Relaxed crystal structures

LiScIrSb (F-43m), relaxed in r2SCAN:
{"group": "F-43m", "cell": {"a": 6.415}, "sites": [["Sc", "4a", 0, 0, 0], ["Sb", "4b", 0.5, 0.5, 0.5], ["Ir", "4c", 0.25, 0.25, 0.25], ["Li", "4d", 0.75, 0.75, 0.75]]}

CoScTe (F-43m), relaxed in PBEsol:
{"group": "F-43m", "cell": {"a": 5.972}, "sites": [["Sc", "4a", 0, 0, 0], ["Te", "4b", 0.5, 0.5, 0.5], ["Co", "4c", 0.25, 0.25, 0.25]]}

CoSc2RhTe2 (P-4m2), relaxed in r2SCAN:
{"group": "P-4m2", "cell": {"a": 4.339, "c": 6.193}, "sites": [["Co", "1a", 0, 0, 0], ["Rh", "1c", 0.5, 0.5, 0.5], ["Te", "2g", 0, 0.5, 0.2363], ["Sc", "2g", 0, 0.5, 0.7542]]}

LiScNiSi (F-43m), relaxed in r2SCAN:
{"group": "F-43m", "cell": {"a": 5.938}, "sites": [["Sc", "4a", 0, 0, 0], ["Si", "4b", 0.5, 0.5, 0.5], ["Ni", "4c", 0.25, 0.25, 0.25], ["Li", "4d", 0.75, 0.75, 0.75]]}

ScMgRuSb (F-43m), relaxed in r2SCAN:
{"group": "F-43m", "cell": {"a": 6.538}, "sites": [["Sc", "4a", 0, 0, 0], ["Sb", "4b", 0.5, 0.5, 0.5], ["Ru", "4c", 0.25, 0.25, 0.25], ["Mg", "4d", 0.75, 0.75, 0.75]]}

ScMgRuSb (F-43m), relaxed in r2SCAN:
{"group": "F-43m", "cell": {"a": 6.661}, "sites": [["Sc", "4a", 0, 0, 0], ["Mg", "4b", 0.5, 0.5, 0.5], ["Ru", "4c", 0.25, 0.25, 0.25], ["Sb", "4d", 0.75, 0.75, 0.75]]}

ScRu2Sb (Fm-3m), relaxed in PBEsol:
{"group": "Fm-3m", "cell": {"a": 6.309}, "sites": [["Sc", "4a", 0, 0, 0], ["Sb", "4b", 0.5, 0.5, 0.5], ["Ru", "8c", 0.25, 0.25, 0.25]]}

Sc2MgIr2Sb2 (P-4m2), relaxed in r2SCAN:
{"group": "P-4m2", "cell": {"a": 4.476, "c": 6.653}, "sites": [["Ir", "1a", 0, 0, 0], ["Ir", "1c", 0.5, 0.5, 0.5], ["Mg", "1b", 0.5, 0.5, 0], ["Sb", "2g", 0, 0.5, 0.2634], ["Sc", "2g", 0, 0.5, 0.7267]]}

LiScRhSb (F-43m), relaxed in PBEsol:
{"group": "F-43m", "cell": {"a": 6.359}, "sites": [["Sc", "4a", 0, 0, 0], ["Sb", "4b", 0.5, 0.5, 0.5], ["Rh", "4c", 0.25, 0.25, 0.25], ["Li", "4d", 0.75, 0.75, 0.75]]}

ScMgRhSn (F-43m), relaxed in PBEsol:
{"group": "F-43m", "cell": {"a": 6.533}, "sites": [["Sc", "4a", 0, 0, 0], ["Sn", "4b", 0.5, 0.5, 0.5], ["Rh", "4c", 0.25, 0.25, 0.25], ["Mg", "4d", 0.75, 0.75, 0.75]]}

ScMgRhSn (F-43m), relaxed in r2SCAN:
{"group": "F-43m", "cell": {"a": 6.572}, "sites": [["Sc", "4a", 0, 0, 0], ["Sn", "4b", 0.5, 0.5, 0.5], ["Rh", "4c", 0.25, 0.25, 0.25], ["Mg", "4d", 0.75, 0.75, 0.75]]}

ScRhSn (P-62m), relaxed in r2SCAN:
{"group": "P-62m", "cell": {"a": 7.545, "c": 3.406}, "sites": [["Sc", "3g", 0.6067, 0, 0.5], ["Sn", "3f", 0.2772, 0, 0], ["Rh", "2c", "1/3", "2/3", 0], ["Rh", "1b", 0, 0, 0.5]]}

Sc2MgIr2Sb2 (I-42d), relaxed in r2SCAN:
{"group": "I-42d", "cell": {"a": 6.532, "c": 12.467}, "sites": [["Mg", "4a", 0, 0, 0], ["Ir", "8c", 0, 0, 0.2347], ["Sb", "8d", 0.2705, 0.25, 0.125], ["Sc", "8d", 0.7238, 0.25, 0.125]]}

Sc2MgIr2Sb2 (R-3m), relaxed in r2SCAN:
{"group": "R-3m", "cell": {"a": 4.576, "c": 26.138}, "sites": [["Mg", "3a", 0, 0, 0], ["Ir", "6c", 0, 0, 0.0998], ["Sc", "6c", 0, 0, 0.2015], ["Sb", "6c", 0, 0, 0.4091]]}
